Relaxed point defects in Sr2PtTiO6 (I4/m)

Each is one defect in a periodic cell, named by the atoms that it adds and removes. Nearby atoms may have rearranged, and its site needn't be the most stable one. Unless it was free, the lattice is the bulk crystal's, which may come from another functional.

One interstitial Na atom (NaO36Pt6Sr12Ti6, charge +1), relaxed in r2SCAN:
61
Lattice="8.2927 -2.7642 -3.9562 2.7642 8.2927 -3.9562 8.2927 2.7642 3.9562" pbc="T T T"
Sr 13.806 5.553 -5.961
O 11.02 5.417 -5.923
Sr 8.281 5.528 -5.943
O 12.565 6.769 -4.089
O 9.876 7.071 -4.076
O 15.437 7.112 -4.054
O 9.897 1.516 -4.049
Pt 8.319 2.777 -3.971
O 6.714 3.984 -3.966
O 14.949 4.466 -4.02
Ti 11.015 5.523 -4.021
O 7.083 6.722 -4.014
O 4.358 7.044 -3.959
Pt 2.787 8.257 -3.953
O 7.132 1.143 -3.915
O 12.23 3.997 -3.926
O 9.5 4.372 -3.892
Ti 5.551 5.546 -3.917
O 9.605 -1.261 -3.834
Sr 8.333 -0.021 -2.013
O 5.5 0.082 -2.015
O 11.12 0.135 -2.025
O 2.869 2.618 -1.96
O 13.761 2.648 -1.97
Sr 5.542 2.737 -2.04
O 8.302 2.739 -1.97
Sr 11.087 2.8 -1.974
Na 15.337 4.081 -2.029
Sr 2.754 5.512 -2.018
O 5.571 5.568 -2.017
Sr 8.31 5.552 -1.956
O 11.015 5.665 -2.02
O 16.657 5.733 -2.019
Sr 13.53 5.841 -2.021
O 8.366 8.195 -1.977
Sr 11.058 8.338 -2.049
O 13.795 8.299 -1.987
Ti 8.302 2.726 -0.078
O 4.373 3.928 -0.089
O 12.686 4.337 -0.139
Ti 8.321 8.35 -0.071
O 9.858 9.459 -0.104
Pt 5.549 0.002 -0.018
Pt 11.077 0.03 -0.041
O 9.494 1.232 -0.037
O 15.034 1.218 0.025
O 6.771 1.583 0.009
Ti 13.831 2.74 0.009
Ti 2.862 2.787 0.037
O 9.877 3.922 0.014
O 7.161 4.333 0.017
Pt 5.538 5.545 -0.022
Pt 11.071 5.531 -0.011
O 12.284 7.124 -0.026
O 3.993 1.234 0.094
O 12.301 1.595 0.056
O 9.428 6.722 0.142
Sr 5.594 2.803 1.94
O 8.368 2.708 1.95
Sr 11.135 2.688 2.017
Sr 8.716 5.105 1.985

One interstitial Na atom (NaO36Pt6Sr12Ti6, charge -1), loosely relaxed in r2SCAN:
61
Lattice="8.2927 -2.7642 -3.9562 2.7642 8.2927 -3.9562 8.2927 2.7642 3.9562" pbc="T T T"
Sr 13.78 5.582 -5.983
O 11.033 5.36 -5.91
Sr 8.273 5.546 -5.917
O 10.001 1.592 -4.078
O 12.54 6.811 -4.142
O 9.87 7.07 -4.081
O 7.486 0.883 -3.985
Pt 8.343 2.733 -3.973
Ti 10.997 5.498 -3.978
Ti 16.524 5.563 -3.975
O 7.087 6.725 -4.026
O 4.389 7.052 -3.981
O 15.413 7.192 -4.047
O 12.17 3.948 -3.882
O 6.741 3.989 -3.903
O 9.447 4.411 -3.864
O 14.705 4.621 -3.945
Ti 5.549 5.545 -3.897
Pt 2.788 8.223 -3.943
O 9.621 -1.272 -3.821
Sr 5.553 2.721 -2.072
Sr 2.763 5.499 -2.058
Sr 13.508 5.989 -2.063
Sr 11.024 8.356 -2.057
O 5.537 0.136 -2.019
O 11.124 0.18 -2.04
O 13.881 2.415 -2.009
O 2.849 2.591 -1.951
O 8.338 2.635 -1.978
Na 15.158 4.158 -1.953
O 5.541 5.66 -2.015
O 11.022 5.692 -2.045
O 16.558 5.827 -1.986
O 8.315 8.175 -1.974
O 13.807 8.371 -1.989
Sr 8.383 -0.058 -1.95
Sr 11.116 2.794 -1.947
Sr 8.319 5.578 -1.938
O 13.331 4.341 -0.338
Ti 8.323 2.756 -0.091
O 4.42 3.878 -0.146
O 7.138 4.318 -0.098
O 9.892 9.382 -0.094
Pt 5.547 0.004 -0.017
Pt 11.073 0.085 -0.049
O 9.46 1.235 0.005
O 6.775 1.576 0.031
Ti 13.922 2.712 0.004
Ti 2.866 2.789 -0.018
O 9.849 3.918 -0.026
Pt 5.529 5.547 -0.017
Pt 11.093 5.515 -0.02
O 12.32 7.129 -0.012
O 15.029 1.105 0.073
O 3.989 1.221 0.1
O 12.252 1.696 0.07
O 8.905 6.722 0.246
Sr 5.586 2.724 1.932
O 8.345 2.714 1.955
Sr 11.11 2.709 2.037
Sr 8.636 5.122 2.007

One interstitial Na atom (NaO36Pt6Sr12Ti6, atomic moments summing to 1 μB), loosely relaxed in r2SCAN:
61
Lattice="8.2927 -2.7642 -3.9562 2.7642 8.2927 -3.9562 8.2927 2.7642 3.9562" pbc="T T T"
Sr 13.806 5.558 -5.956
O 11.047 5.367 -5.918
Sr 8.271 5.512 -5.932
O 9.959 1.558 -4.062
O 12.548 6.795 -4.134
O 9.868 7.064 -4.107
Pt 8.333 2.746 -3.968
O 6.712 3.963 -3.955
O 14.871 4.506 -3.979
Ti 11.001 5.507 -4.01
O 7.092 6.713 -4.011
O 4.383 7.064 -3.98
O 15.414 7.13 -4.048
O 7.324 0.99 -3.939
O 12.219 3.982 -3.879
O 9.473 4.389 -3.887
Ti 5.55 5.554 -3.91
Pt 2.787 8.25 -3.946
O 9.606 -1.252 -3.842
Sr 5.558 2.728 -2.051
Sr 13.48 5.956 -2.059
Sr 11.022 8.364 -2.053
Sr 8.369 -0.035 -1.975
O 5.49 0.123 -2.013
O 11.118 0.161 -2.032
O 13.856 2.483 -1.989
O 2.861 2.596 -1.956
O 8.326 2.692 -1.973
Sr 11.117 2.79 -1.959
Sr 2.77 5.502 -2.036
O 5.549 5.609 -2.019
Sr 8.32 5.565 -1.957
O 11.004 5.704 -2.047
O 16.619 5.733 -2.004
O 8.356 8.183 -1.976
O 13.81 8.346 -1.99
Na 15.135 4.183 -1.943
O 12.966 4.323 -0.262
Ti 8.32 2.753 -0.077
O 4.398 3.896 -0.122
O 7.162 4.332 -0.064
O 9.873 9.435 -0.089
Pt 5.548 0.002 -0.018
Pt 11.075 0.056 -0.046
O 9.477 1.235 -0.002
O 6.774 1.581 0.02
Ti 13.854 2.716 0.027
Ti 2.862 2.781 0.008
O 9.874 3.908 -0.01
Pt 5.542 5.532 -0.018
Pt 11.094 5.521 -0.024
O 12.294 7.152 -0.034
Ti 8.304 8.313 -0.037
O 3.989 1.223 0.116
O 15.024 1.154 0.086
O 12.274 1.637 0.066
O 9.255 6.736 0.161
Sr 5.588 2.747 1.949
Sr 11.104 2.712 2.026
O 8.339 2.751 1.954
Sr 8.635 5.182 2
